Relaxed structures from a DFT study of interstitial O at the coincidence interface of Si-terminated CoSi2(111) with β-Si3N4(0001)

They can include metastable forms and reference structures, such as a clean host or a free molecule. Learned potentials proposed many of the starting structures, and made any amorphous part.

A periodic cell (Co20N32OSi64), relaxed in r2SCAN with the first 26 atoms held:
117
Lattice="7.5171 0 0 -3.7586 6.51 0 3.7586 -2.17 27.2728" pbc="T T T"
Si 3.755 2.171 0.519
Si 0.167 2.176 0.615
Si -1.964 5.275 0.615
Si 1.785 5.571 0.615
Si 9.728 -1.459 23.218
Si 5.142 -1.187 23.218
Si 7.67 2.648 23.218
N -0.004 4.341 23.22
N 2.367 0.247 23.263
N 6.115 1.931 23.263
N 2.783 4.335 23.263
N 8.937 -1.884 24.659
N 5.17 -0.29 24.659
N 8.434 2.176 24.659
Si 2.268 1.125 24.775
Si 5.404 1.406 24.775
N 3.755 2.171 24.774
Si 3.593 3.982 24.775
Si 9.295 -1.256 26.278
Si 5.535 -0.913 26.278
Si 7.711 2.172 26.278
Si 3.755 2.171 26.638
Co 7.246 -2.151 27.038
Co 9.51 0.845 27.038
Co 5.784 1.308 27.038
Co -0.004 4.341 27.212
Si 3.733 0.016 2.096
Si 5.675 3.204 2.097
Si 1.949 3.285 2.091
Si 7.551 -0.006 2.191
Co 0.082 2.175 2.85
Co 3.794 2.167 2.853
Co -1.861 5.379 2.859
Co 1.882 5.463 2.852
Si 1.935 1.063 3.629
Si 5.691 1.11 3.627
Si 0.04 4.339 3.607
Si 3.768 4.336 3.628
Si 0.071 2.164 5.144
Si 3.82 2.162 5.149
Si 1.941 5.423 5.149
Si -1.827 5.413 5.153
Co 1.936 1.078 5.91
Co 5.72 1.084 5.904
Co 0.062 4.328 5.889
Co 3.817 4.33 5.91
Si 3.829 -0.003 6.619
Si 7.587 -0.015 6.686
Si 5.705 3.248 6.653
Si 1.946 3.252 6.662
Si 1.967 1.105 8.191
Si 5.753 1.069 8.183
Si 0.099 4.332 8.17
Si 3.856 4.33 8.192
Co 3.88 -0.001 8.878
Co 7.617 -0.02 9.004
Co 5.76 3.223 8.951
Co 1.967 3.294 8.973
Si 3.851 2.15 9.646
Si -1.73 5.433 9.57
Si 0.119 2.137 9.771
Si 1.959 5.469 9.779
Si 3.725 0.015 11.161
Si 5.773 3.08 11.207
Si 1.988 3.344 11.199
Si 7.521 0.061 11.336
Co -1.853 5.323 11.748
Co 3.78 2.151 11.908
Co 0.262 2.16 12.136
Co 5.619 -0.912 12.165
Si 0.05 4.349 12.465
Si 2.07 0.962 12.841
Si 5.673 1.262 12.903
Si 3.366 4.018 13.086
O 4.871 4.659 13.425
Si 0.115 2.515 14.386
N -0.124 4.346 14.35
Si 1.431 5.354 14.419
N 2.269 0.246 14.5
N 6.063 1.849 14.536
N 2.64 4.175 14.66
Si 5.835 5.082 14.653
N 5.101 -0.281 15.935
Si 2.312 1.157 15.95
N 0.917 2.154 15.918
Si 5.27 1.424 15.973
N 3.717 2.117 15.99
Si 3.509 3.799 16.056
N 5.062 4.55 16.062
Si 5.085 -1.177 17.413
N 2.308 0.212 17.418
N 6.104 1.899 17.417
Si 0.146 2.615 17.389
N -0.056 4.321 17.388
N 2.709 4.321 17.482
Si 5.898 5.015 17.479
N 5.113 -0.231 18.867
Si 2.352 1.139 18.877
Si 5.301 1.478 18.885
N 0.958 2.144 18.853
N 3.729 2.158 18.897
Si 3.517 3.855 18.924
N 5.085 4.562 18.916
Si 9.682 -1.494 20.346
Si 5.104 -1.151 20.33
N 2.341 0.216 20.342
N 6.126 1.926 20.337
Si 7.694 2.63 20.316
N -0.025 4.333 20.317
N 2.734 4.347 20.37
N 5.143 -0.226 21.782
Si 2.367 1.157 21.8
Si 5.314 1.481 21.804
N 0.967 2.15 21.774
N 3.748 2.168 21.814
Si 3.559 3.865 21.812
N 5.119 4.578 21.796

A periodic cell (Co20N32OSi64), relaxed in r2SCAN with the first 26 atoms held:
117
Lattice="7.5171 0 0 -3.7586 6.51 0 3.7586 -2.17 27.2728" pbc="T T T"
Si 3.755 2.171 0.519
Si 0.167 2.176 0.615
Si -1.964 5.275 0.615
Si 1.785 5.571 0.615
Si 9.728 -1.459 23.218
Si 5.142 -1.187 23.218
Si 7.67 2.648 23.218
N -0.004 4.341 23.22
N 2.367 0.247 23.263
N 6.115 1.931 23.263
N 2.783 4.335 23.263
N 8.937 -1.884 24.659
N 5.17 -0.29 24.659
N 8.434 2.176 24.659
Si 2.268 1.125 24.775
Si 5.404 1.406 24.775
N 3.755 2.171 24.774
Si 3.593 3.982 24.775
Si 9.295 -1.256 26.278
Si 5.535 -0.913 26.278
Si 7.711 2.172 26.278
Si 3.755 2.171 26.638
Co 7.246 -2.151 27.038
Co 9.51 0.845 27.038
Co 5.784 1.308 27.038
Co -0.004 4.341 27.212
Si 3.73 0.005 2.102
Si 5.674 3.189 2.101
Si 1.949 3.273 2.101
Si 7.55 -0.016 2.198
Co 0.082 2.161 2.864
Co 3.792 2.15 2.872
Co -1.863 5.367 2.869
Co 1.882 5.452 2.858
Si 5.69 1.093 3.65
Si 0.04 4.325 3.623
Si 3.769 4.319 3.642
Si 1.932 1.046 3.66
Si 0.069 2.135 5.165
Si 3.819 2.128 5.175
Si -1.822 5.396 5.169
Si 1.944 5.391 5.158
Co 5.717 1.031 5.942
Co 0.074 4.312 5.909
Co 3.82 4.307 5.928
Co 1.931 1.055 5.96
Si 5.714 3.216 6.631
Si 3.821 -0.033 6.696
Si 7.592 -0.048 6.739
Si 1.949 3.229 6.701
Si 5.726 0.967 8.225
Si 1.948 1.068 8.248
Si 0.117 4.325 8.197
Si 3.901 4.279 8.2
Co 5.825 3.123 8.896
Co 3.793 -0.031 9.006
Co 1.989 3.284 9.029
Co 7.622 -0.101 9.106
Si 3.87 2.193 9.659
Si -1.782 5.256 9.671
Si 0.177 2.078 9.768
Si 1.911 5.446 9.825
Si 5.912 3.068 11.134
Si 3.906 0.345 11.204
Si 1.95 3.397 11.292
Si 7.382 -0.015 11.458
O 2.418 0.098 11.961
Co 3.962 2.542 11.963
Co 0.266 2.124 12.141
Co 5.294 4.951 12.104
Co 5.426 -0.868 12.179
Si -0.032 4.294 12.533
Si 5.682 1.277 12.898
Si 2.24 1.385 13.03
Si 3.395 4.413 13.035
Si 5.103 -1.102 14.443
Si 0.095 2.524 14.414
N -0.119 4.334 14.409
Si 5.765 5.14 14.392
N 2.338 0.336 14.488
N 6.052 1.841 14.535
N 2.699 4.375 14.623
N 0.92 2.171 15.923
N 5.076 4.634 15.924
N 5.034 -0.227 15.955
Si 2.328 1.187 15.969
Si 5.242 1.469 15.98
N 3.703 2.199 15.974
Si 3.532 3.89 16.011
Si 5.074 -1.145 17.412
N 2.318 0.237 17.414
N 6.094 1.931 17.414
Si 0.142 2.64 17.392
N -0.055 4.34 17.379
N 2.72 4.376 17.449
Si 5.9 5.04 17.39
N 0.954 2.158 18.85
N 5.107 -0.208 18.87
Si 2.35 1.155 18.876
Si 5.294 1.502 18.884
N 3.722 2.183 18.886
Si 3.521 3.885 18.893
N 5.093 4.584 18.857
Si 9.678 -1.487 20.312
Si 5.105 -1.139 20.325
N 2.338 0.224 20.333
N 6.121 1.942 20.337
Si 7.692 2.642 20.315
N -0.024 4.344 20.309
N 2.742 4.364 20.353
N 5.144 -0.221 21.784
Si 2.365 1.159 21.797
Si 5.311 1.487 21.803
N 0.966 2.155 21.773
N 3.744 2.173 21.81
Si 3.56 3.874 21.801
N 5.122 4.586 21.779

A periodic cell (Co20N32OSi64), relaxed in r2SCAN with the first 26 atoms held:
117
Lattice="7.5171 0 0 -3.7586 6.51 0 3.7586 -2.17 27.2728" pbc="T T T"
Si 3.755 2.171 0.519
Si 0.167 2.176 0.615
Si -1.964 5.275 0.615
Si 1.785 5.571 0.615
Si 9.728 -1.459 23.218
Si 5.142 -1.187 23.218
Si 7.67 2.648 23.218
N -0.004 4.341 23.22
N 2.367 0.247 23.263
N 6.115 1.931 23.263
N 2.783 4.335 23.263
N 8.937 -1.884 24.659
N 5.17 -0.29 24.659
N 8.434 2.176 24.659
Si 2.268 1.125 24.775
Si 5.404 1.406 24.775
N 3.755 2.171 24.774
Si 3.593 3.982 24.775
Si 9.295 -1.256 26.278
Si 5.535 -0.913 26.278
Si 7.711 2.172 26.278
Si 3.755 2.171 26.638
Co 7.246 -2.151 27.038
Co 9.51 0.845 27.038
Co 5.784 1.308 27.038
Co -0.004 4.341 27.212
Si 3.685 0.013 2.099
Si 5.623 3.2 2.1
Si 1.899 3.286 2.101
Si 7.492 -0.004 2.194
Co 0.025 2.174 2.857
Co 3.734 2.166 2.864
Co -1.924 5.379 2.862
Co 1.825 5.457 2.861
Si 1.871 1.061 3.645
Si 5.625 1.107 3.636
Si -0.026 4.338 3.618
Si 3.705 4.336 3.643
Si -0.04 2.16 5.158
Si 3.712 2.167 5.167
Si -1.928 5.42 5.163
Si 1.836 5.422 5.159
Co 1.828 1.084 5.935
Co 5.591 1.075 5.917
Co -0.047 4.331 5.899
Co 3.713 4.34 5.929
Si 3.704 -0.012 6.665
Si 7.463 -0.003 6.707
Si 5.592 3.243 6.665
Si 1.828 3.26 6.691
Si 5.549 1.033 8.201
Si 1.793 1.118 8.221
Si -0.074 4.312 8.193
Si 3.715 4.343 8.214
Co 3.636 -0.061 8.955
Co 7.45 0.006 9.02
Co 5.607 3.194 8.952
Co 1.819 3.331 8.999
Si 3.67 2.143 9.618
Si 0.004 2.16 9.786
Si -2.007 5.362 9.761
Si 1.802 5.497 9.793
Si 3.438 -0.04 11.202
Si 5.656 3.141 11.177
Si 1.896 3.471 11.274
Si 7.426 0.028 11.393
Co 3.585 2.08 11.817
Co 0.173 2.22 12.132
Co 5.399 5.204 12.126
Co 5.373 -0.642 12.151
Si -0.059 4.392 12.545
Si 1.837 0.88 12.876
Si 3.721 4.073 13.026
Si 5.637 1.435 13.09
O 4.292 2.491 13.527
Si 5.224 -1.061 14.407
N -0.019 4.378 14.404
Si 5.856 5.16 14.414
N 2.327 0.349 14.507
Si 0.24 2.572 14.458
N 2.8 4.353 14.503
N 6.303 1.75 14.676
N 5.139 4.616 15.913
N 5.114 -0.239 15.951
Si 2.422 1.22 15.981
Si 5.357 1.458 16.042
N 1.074 2.271 15.966
Si 3.583 3.878 15.971
N 3.816 2.191 16.056
Si 5.125 -1.149 17.407
N 2.36 0.241 17.413
Si 0.226 2.659 17.417
N -0.012 4.35 17.394
N 2.776 4.379 17.421
Si 5.942 5.043 17.389
N 6.198 1.913 17.467
N 5.146 -0.213 18.869
Si 2.403 1.153 18.883
Si 5.348 1.496 18.904
N 1.023 2.177 18.878
N 3.776 2.179 18.904
Si 3.559 3.88 18.878
N 5.127 4.586 18.853
Si 9.701 -1.489 20.314
Si 5.13 -1.143 20.321
N 2.366 0.221 20.34
Si 7.728 2.643 20.327
N -0.001 4.342 20.317
N 2.768 4.362 20.34
N 6.16 1.935 20.357
N 5.157 -0.225 21.783
Si 2.382 1.159 21.8
Si 5.324 1.483 21.803
N 0.987 2.158 21.787
N 3.759 2.173 21.816
Si 3.57 3.873 21.798
N 5.131 4.586 21.777

A slab (Co20N32OSi64), relaxed in r2SCAN with the first 26 atoms held:
117
Lattice="7.5171 0 0 -3.7586 6.51 0 0 0 38.84" pbc="T T F"
Si 0.153 2.648 15.513
N -0.004 4.341 15.516
Si -1.548 5.051 15.513
Si 1.383 5.323 15.513
N 2.367 0.247 15.559
N 6.115 1.93 15.559
N 2.783 4.335 15.559
N 0.917 2.176 16.954
N -2.339 4.626 16.954
N 1.41 6.22 16.954
Si 2.268 1.125 17.071
Si 5.404 1.406 17.071
N 3.755 2.171 17.07
Si 3.593 3.981 17.071
Si 0.194 2.171 18.574
Si -1.982 5.254 18.574
Si 1.775 5.597 18.574
Si 3.755 2.171 18.934
Co 1.993 0.845 19.334
Co 5.784 1.308 19.334
Co 3.487 4.359 19.334
Co -0.004 4.341 19.508
Si 7.513 0.001 20.088
Si 3.926 0.006 20.184
Si 1.795 3.105 20.184
Si 5.544 3.401 20.184
N -0.004 4.341 6.497
N 2.316 0.265 6.725
N 6.125 1.878 6.725
N 2.824 4.37 6.725
Si -0.029 2.67 6.978
Si -1.438 5.198 6.978
Si 1.456 5.154 6.978
Si 2.369 1.163 8.145
Si 5.32 1.474 8.145
Si 3.575 3.875 8.145
N 3.755 2.171 8.187
N 1.012 2.252 8.244
N -2.32 4.505 8.244
N 1.297 6.265 8.244
N 2.315 0.241 9.673
N 6.146 1.888 9.673
Si 0.178 2.627 9.724
N -0.004 4.341 9.679
N 2.804 4.383 9.673
Si -1.579 5.04 9.724
Si 1.389 5.355 9.724
Si 2.382 1.146 11.144
Si 5.329 1.494 11.144
N 3.755 2.171 11.148
Si 3.554 3.872 11.144
N 0.991 2.162 11.165
N -2.389 4.569 11.165
N 1.386 6.292 11.165
N 2.36 0.224 12.619
N 6.138 1.936 12.619
Si 0.191 2.638 12.618
N -0.004 4.341 12.609
N 2.766 4.352 12.619
Si -1.576 5.023 12.618
Si 1.374 5.361 12.618
Si 2.377 1.156 14.087
Si 5.322 1.484 14.087
N 0.976 2.151 14.074
N 3.755 2.171 14.099
Si 3.566 3.872 14.087
N -2.39 4.587 14.074
N 1.403 6.284 14.074
Si 1.888 1.034 21.673
Si 5.679 1.132 21.671
Si 3.703 4.365 21.671
Si -0.002 4.348 21.768
Co -0.002 0.004 22.446
Co 3.809 0.014 22.447
Co 1.859 3.21 22.441
Co 5.603 3.306 22.446
Si -0.032 2.172 23.227
Si 3.758 2.176 23.217
Si 1.896 5.401 23.224
Si -1.866 5.459 23.235
Si 0.004 0.009 24.756
Si 3.769 0.01 24.759
Si -1.883 3.276 24.757
Si 1.877 3.256 24.753
Co -0.005 2.181 25.514
Co 3.758 2.182 25.513
Co -1.871 5.446 25.533
Co 1.885 5.426 25.512
Si 1.876 1.105 26.296
Si 5.64 1.093 26.27
Si 0.004 4.35 26.297
Si 3.763 4.353 26.29
Si 0.005 2.193 27.815
Si 3.757 2.197 27.816
Si 1.887 5.441 27.811
Si -1.87 5.452 27.838
Co 1.885 1.128 28.608
Co 5.637 1.102 28.561
Co 0.023 4.352 28.607
Co 3.756 4.354 28.591
Si -1.876 3.271 29.345
Si 0.004 0.015 29.351
Si 3.753 0.013 29.363
Si 1.895 3.282 29.446
Si 5.627 1.103 30.831
Si 1.868 1.128 30.893
Si 0.008 4.35 30.894
Si 3.732 4.352 30.902
Co -0.001 0.043 31.632
Co -1.865 3.27 31.624
Co 3.741 0.016 31.65
Co 1.906 3.299 31.845
Si 3.857 2.153 32.305
Si -1.892 5.441 32.257
Si 1.894 5.554 32.309
Si -0.119 2.127 32.477
O 0.982 2.767 33.457

A slab (Co20N32OSi64), relaxed in r2SCAN with the first 26 atoms held:
117
Lattice="7.5171 0 0 -3.7586 6.51 0 0 0 38.84" pbc="T T F"
Si 0.153 2.648 15.513
N -0.004 4.341 15.516
Si -1.548 5.051 15.513
Si 1.383 5.323 15.513
N 2.367 0.247 15.559
N 6.115 1.93 15.559
N 2.783 4.335 15.559
N 0.917 2.176 16.954
N -2.339 4.626 16.954
N 1.41 6.22 16.954
Si 2.268 1.125 17.071
Si 5.404 1.406 17.071
N 3.755 2.171 17.07
Si 3.593 3.981 17.071
Si 0.194 2.171 18.574
Si -1.982 5.254 18.574
Si 1.775 5.597 18.574
Si 3.755 2.171 18.934
Co 1.993 0.845 19.334
Co 5.784 1.308 19.334
Co 3.487 4.359 19.334
Co -0.004 4.341 19.508
Si 7.513 0.001 20.088
Si 3.926 0.006 20.184
Si 1.795 3.105 20.184
Si 5.544 3.401 20.184
N 0.166 4.871 6.223
O 5.766 0.686 6.285
Si 1.549 5.733 6.803
Si 0.695 3.342 7.019
N 2.33 4.176 6.957
Si -1.378 4.708 6.991
N -1.645 6.39 6.982
N -1.056 2.968 7.055
Si 5.506 1.557 7.837
N 3.82 2.103 7.966
Si 2.451 1.056 8.191
Si 3.425 3.764 8.213
N 1.124 2.167 8.264
N -2.562 4.604 8.297
N 1.412 6.374 8.39
N 6.154 1.938 9.617
N -0.031 4.34 9.56
N 2.374 0.215 9.733
Si 0.195 2.602 9.662
N 2.715 4.274 9.743
Si -1.628 5.032 9.715
Si 1.375 5.368 9.717
Si 5.355 1.479 11.068
N 3.773 2.156 11.14
Si 2.387 1.151 11.157
N 0.988 2.158 11.157
Si 3.546 3.849 11.168
N -2.408 4.579 11.183
N 1.408 6.277 11.184
N 2.36 0.227 12.638
N 6.133 1.931 12.598
Si 0.183 2.632 12.595
N -0.005 4.341 12.602
N 2.763 4.332 12.646
Si -1.576 5.027 12.615
Si 1.381 5.357 12.618
Si 2.372 1.164 14.082
Si 5.327 1.48 14.06
N 0.968 2.154 14.078
N 3.759 2.167 14.12
Si 3.574 3.865 14.087
N -2.385 4.585 14.085
N 1.407 6.28 14.085
Si 1.887 1.033 21.673
Si 5.676 1.129 21.672
Si 3.703 4.363 21.672
Si -0.003 4.345 21.768
Co 3.808 0.01 22.445
Co 7.513 0.003 22.448
Co 1.857 3.208 22.442
Co 5.604 3.302 22.445
Si -0.034 2.168 23.228
Si 3.757 2.172 23.219
Si 1.894 5.399 23.228
Si -1.869 5.455 23.229
Si -0.001 0.005 24.759
Si 3.766 0.005 24.757
Si -1.887 3.267 24.758
Si 1.874 3.25 24.756
Co -0.009 2.175 25.518
Co 3.757 2.175 25.516
Co -1.877 5.438 25.518
Co 1.883 5.422 25.516
Si 1.876 1.096 26.287
Si 5.636 1.087 26.286
Si -0.001 4.347 26.288
Si 3.762 4.349 26.286
Si -0.001 2.188 27.821
Si 3.759 2.188 27.823
Si -1.877 5.445 27.822
Si 1.882 5.442 27.82
Co 1.88 1.103 28.587
Co 5.636 1.099 28.587
Co 0.002 4.355 28.588
Co 3.763 4.354 28.587
Si 0.001 0.012 29.377
Si 3.758 0.011 29.374
Si -1.877 3.266 29.375
Si 1.881 3.269 29.374
Si 1.881 1.11 30.889
Si 5.641 1.11 30.889
Si 0.003 4.365 30.891
Si 3.761 4.366 30.889
Co 0.002 0.025 31.666
Co 3.76 0.025 31.661
Co -1.876 3.279 31.662
Co 1.882 3.28 31.662
Si 0.002 2.192 32.32
Si 3.762 2.192 32.316
Si -1.877 5.447 32.318
Si 1.881 5.448 32.319

A slab (Co20N32OSi64), relaxed in r2SCAN with the first 26 atoms held:
117
Lattice="7.5171 0 0 -3.7586 6.51 0 0 0 38.84" pbc="T T F"
Si 0.153 2.648 15.513
N -0.004 4.341 15.516
Si -1.548 5.051 15.513
Si 1.383 5.323 15.513
N 2.367 0.247 15.559
N 6.115 1.93 15.559
N 2.783 4.335 15.559
N 0.917 2.176 16.954
N -2.339 4.626 16.954
N 1.41 6.22 16.954
Si 2.268 1.125 17.071
Si 5.404 1.406 17.071
N 3.755 2.171 17.07
Si 3.593 3.981 17.071
Si 0.194 2.171 18.574
Si -1.982 5.254 18.574
Si 1.775 5.597 18.574
Si 3.755 2.171 18.934
Co 1.993 0.845 19.334
Co 5.784 1.308 19.334
Co 3.487 4.359 19.334
Co -0.004 4.341 19.508
Si 7.513 0.001 20.088
Si 3.926 0.006 20.184
Si 1.795 3.105 20.184
Si 5.544 3.401 20.184
O 2.777 5.465 5.921
N -0.016 4.376 6.473
N 2.367 0.291 6.73
N 6.126 1.963 6.753
N 2.688 4.094 6.756
Si 1.444 5.256 6.843
Si -0.003 2.719 6.971
Si -1.436 5.221 6.954
Si 2.378 1.17 8.154
Si 5.357 1.465 8.152
N 3.783 2.145 8.245
N 1.035 2.275 8.244
Si 3.595 3.829 8.216
N -2.366 4.567 8.218
N 1.373 6.252 8.221
N 2.313 0.249 9.678
N 6.162 1.889 9.683
Si 0.187 2.639 9.72
N -0.018 4.35 9.654
N 2.795 4.359 9.691
Si -1.59 5.055 9.715
Si 1.39 5.352 9.696
Si 2.385 1.151 11.149
Si 5.338 1.486 11.145
N 1.001 2.176 11.165
N 3.764 2.167 11.164
Si 3.555 3.865 11.162
N -2.393 4.574 11.159
N 1.39 6.284 11.15
N 2.357 0.225 12.62
N 6.144 1.93 12.62
Si 0.194 2.639 12.618
N -0.006 4.342 12.604
N 2.765 4.352 12.627
Si -1.577 5.025 12.615
Si 1.373 5.362 12.611
Si 2.377 1.157 14.088
Si 5.324 1.482 14.087
N 0.978 2.154 14.075
N 3.757 2.171 14.102
Si 3.567 3.871 14.091
N -2.388 4.587 14.073
N 1.401 6.282 14.071
Si 1.885 1.032 21.672
Si 5.675 1.131 21.671
Si 3.699 4.363 21.671
Si -0.006 4.346 21.768
Co 3.807 0.012 22.447
Co 7.51 0.004 22.446
Co 1.854 3.207 22.444
Co 5.599 3.303 22.446
Si -0.038 2.169 23.227
Si 3.754 2.173 23.22
Si 1.892 5.399 23.227
Si -1.872 5.457 23.228
Si 3.76 0.008 24.758
Si 7.51 0.007 24.757
Si 1.868 3.253 24.756
Si 5.625 3.27 24.758
Co -0.015 2.177 25.517
Co 3.751 2.178 25.517
Co -1.883 5.441 25.518
Co 1.877 5.425 25.516
Si 1.869 1.099 26.286
Si 5.63 1.089 26.286
Si -0.007 4.35 26.288
Si 3.755 4.352 26.286
Si -0.01 2.191 27.821
Si 3.75 2.192 27.824
Si -1.886 5.448 27.822
Si 1.874 5.445 27.82
Co 1.871 1.106 28.587
Co 5.628 1.102 28.587
Co -0.007 4.359 28.588
Co 3.754 4.358 28.587
Si -0.007 0.016 29.377
Si 3.749 0.015 29.375
Si -1.885 3.269 29.376
Si 1.872 3.272 29.375
Si 1.871 1.114 30.889
Si 5.631 1.114 30.89
Si -0.007 4.369 30.891
Si 3.751 4.369 30.89
Co -0.007 0.028 31.666
Co 3.751 0.028 31.662
Co -1.886 3.283 31.663
Co 1.872 3.283 31.663
Si -0.007 2.196 32.321
Si 3.752 2.196 32.318
Si -1.887 5.451 32.319
Si 1.872 5.452 32.32

A slab (Co20N32OSi64), relaxed in r2SCAN with the first 26 atoms held:
117
Lattice="7.5171 0 0 -3.7586 6.51 0 0 0 38.84" pbc="T T F"
Si 0.153 2.648 15.513
N -0.004 4.341 15.516
Si -1.548 5.051 15.513
Si 1.383 5.323 15.513
N 2.367 0.247 15.559
N 6.115 1.93 15.559
N 2.783 4.335 15.559
N 0.917 2.176 16.954
N -2.339 4.626 16.954
N 1.41 6.22 16.954
Si 2.268 1.125 17.071
Si 5.404 1.406 17.071
N 3.755 2.171 17.07
Si 3.593 3.981 17.071
Si 0.194 2.171 18.574
Si -1.982 5.254 18.574
Si 1.775 5.597 18.574
Si 3.755 2.171 18.934
Co 1.993 0.845 19.334
Co 5.784 1.308 19.334
Co 3.487 4.359 19.334
Co -0.004 4.341 19.508
Si 7.513 0.001 20.088
Si 3.926 0.006 20.184
Si 1.795 3.105 20.184
Si 5.544 3.401 20.184
O 5.676 0.59 5.907
N 0.009 4.389 6.431
N 2.216 0.274 6.722
N 2.836 4.493 6.734
N 6.239 1.613 6.81
Si 1.646 5.591 6.779
Si 0.022 2.732 6.9
Si -1.423 5.203 6.947
Si 2.321 1.171 8.126
N 3.717 2.195 8.141
Si 3.546 3.917 8.106
N 0.965 2.288 8.228
N -2.281 4.441 8.217
Si 5.25 1.483 8.284
N 1.273 6.302 8.301
N 2.276 0.251 9.654
N 6.135 1.939 9.706
Si 0.175 2.669 9.728
N -0.01 4.364 9.709
N 2.806 4.388 9.663
Si -1.586 5.04 9.707
Si 1.39 5.356 9.713
Si 2.367 1.147 11.134
N 3.746 2.168 11.137
Si 3.55 3.876 11.133
Si 5.321 1.497 11.174
N 0.983 2.17 11.16
N -2.394 4.574 11.157
N 1.397 6.296 11.169
N 2.352 0.227 12.611
N 6.136 1.946 12.632
Si 0.191 2.646 12.621
N -0.006 4.347 12.614
N 2.764 4.348 12.615
Si -1.581 5.025 12.612
Si 1.375 5.363 12.617
Si 2.374 1.156 14.084
Si 5.32 1.484 14.094
N 0.975 2.152 14.074
N 3.753 2.17 14.097
Si 3.565 3.872 14.084
N -2.391 4.59 14.072
N 1.404 6.284 14.075
Si 1.883 1.033 21.672
Si 5.673 1.132 21.671
Si 3.697 4.364 21.671
Si -0.008 4.347 21.768
Co 3.804 0.013 22.446
Co 7.508 0.005 22.446
Co 1.852 3.208 22.443
Co 5.597 3.304 22.446
Si -0.041 2.17 23.227
Si 3.751 2.174 23.22
Si 1.889 5.4 23.226
Si -1.874 5.457 23.228
Si 3.756 0.009 24.757
Si 7.505 0.009 24.757
Si 1.863 3.254 24.756
Si 5.62 3.271 24.758
Co -0.02 2.179 25.517
Co 3.746 2.18 25.517
Co -1.888 5.443 25.517
Co 1.872 5.427 25.515
Si 1.864 1.1 26.286
Si 5.625 1.091 26.285
Si -0.012 4.352 26.288
Si 3.751 4.353 26.285
Si -0.016 2.194 27.82
Si 3.744 2.194 27.823
Si 1.868 5.448 27.819
Si -1.892 5.451 27.821
Co 1.865 1.109 28.586
Co 5.621 1.105 28.586
Co -0.014 4.361 28.587
Co 3.748 4.36 28.586
Si 3.742 0.017 29.374
Si 7.503 0.018 29.376
Si 1.866 3.275 29.374
Si 5.625 3.272 29.375
Si 1.864 1.117 30.888
Si 5.624 1.117 30.889
Si -0.014 4.372 30.89
Si 3.744 4.372 30.889
Co -0.015 0.031 31.664
Co 3.743 0.032 31.661
Co -1.893 3.286 31.662
Co 1.865 3.287 31.661
Si -0.014 2.199 32.319
Si 3.745 2.199 32.316
Si -1.894 5.454 32.318
Si 1.864 5.455 32.318

A slab (Co20N32OSi64), relaxed in r2SCAN with the first 26 atoms held:
117
Lattice="7.5171 0 0 -3.7586 6.51 0 0 0 38.84" pbc="T T F"
Si 0.153 2.648 15.513
N -0.004 4.341 15.516
Si -1.548 5.051 15.513
Si 1.383 5.323 15.513
N 2.367 0.247 15.559
N 6.115 1.93 15.559
N 2.783 4.335 15.559
N 0.917 2.176 16.954
N -2.339 4.626 16.954
N 1.41 6.22 16.954
Si 2.268 1.125 17.071
Si 5.404 1.406 17.071
N 3.755 2.171 17.07
Si 3.593 3.981 17.071
Si 0.194 2.171 18.574
Si -1.982 5.254 18.574
Si 1.775 5.597 18.574
Si 3.755 2.171 18.934
Co 1.993 0.845 19.334
Co 5.784 1.308 19.334
Co 3.487 4.359 19.334
Co -0.004 4.341 19.508
Si 7.513 0.001 20.088
Si 3.926 0.006 20.184
Si 1.795 3.105 20.184
Si 5.544 3.401 20.184
O 0.529 6.407 5.719
Si -0.682 5.499 6.291
N 0.251 4.148 6.444
N 2.995 4.607 6.587
N 6.16 1.829 6.734
Si 1.61 5.417 6.7
Si -0.022 2.63 7.051
N -1.836 6.062 7.351
N 3.725 2.184 8.037
Si 3.622 4.011 7.995
Si 5.307 1.457 8.119
N -2.326 4.878 8.202
N 1.314 6.254 8.214
Si 2.381 1.116 8.319
N 1.018 2.146 8.293
N 2.843 4.36 9.601
N 6.103 1.943 9.658
Si 0.174 2.612 9.744
N 0.03 4.316 9.661
Si -1.511 5.069 9.721
Si 1.429 5.337 9.658
N 2.443 0.258 9.794
Si 5.33 1.488 11.137
Si 3.58 3.896 11.1
N -2.364 4.591 11.142
N 1.422 6.28 11.127
Si 2.408 1.177 11.223
N 0.982 2.138 11.183
N 3.77 2.195 11.164
N 6.136 1.936 12.618
Si 0.186 2.64 12.627
N 0.006 4.345 12.602
N 2.784 4.358 12.591
Si -1.567 5.026 12.616
Si 1.39 5.364 12.594
N 2.38 0.226 12.657
Si 2.38 1.165 14.107
Si 5.322 1.481 14.086
N 0.978 2.156 14.079
N 3.757 2.176 14.106
Si 3.567 3.877 14.075
N -2.386 4.588 14.07
N 1.411 6.28 14.065
Si 1.882 1.034 21.672
Si 5.673 1.133 21.671
Si 3.697 4.365 21.671
Si -0.008 4.348 21.768
Co 3.804 0.015 22.446
Co 7.507 0.006 22.446
Co 1.852 3.209 22.443
Co 5.597 3.305 22.446
Si -0.041 2.171 23.227
Si 3.751 2.175 23.22
Si 1.889 5.402 23.226
Si -1.874 5.459 23.228
Si 3.756 0.011 24.757
Si 7.505 0.011 24.757
Si 1.863 3.256 24.756
Si 5.62 3.273 24.758
Co -0.02 2.181 25.517
Co 3.746 2.182 25.517
Co -1.888 5.445 25.517
Co 1.872 5.429 25.515
Si 1.864 1.103 26.286
Si 5.625 1.094 26.285
Si -0.012 4.354 26.288
Si 3.751 4.356 26.285
Si -0.016 2.196 27.82
Si 3.744 2.197 27.823
Si -1.892 5.453 27.821
Si 1.867 5.451 27.819
Co 1.865 1.111 28.586
Co 5.621 1.108 28.586
Co -0.014 4.364 28.587
Co 3.748 4.363 28.586
Si 3.742 0.02 29.374
Si 7.503 0.021 29.376
Si 1.866 3.278 29.374
Si 5.625 3.275 29.375
Si 1.864 1.12 30.889
Si 5.623 1.12 30.889
Si -0.014 4.375 30.89
Si 3.744 4.375 30.889
Co -0.015 0.035 31.665
Co 3.743 0.035 31.661
Co -1.893 3.289 31.662
Co 1.865 3.29 31.662
Si -0.015 2.202 32.319
Si 3.745 2.202 32.316
Si -1.894 5.457 32.318
Si 1.864 5.458 32.319
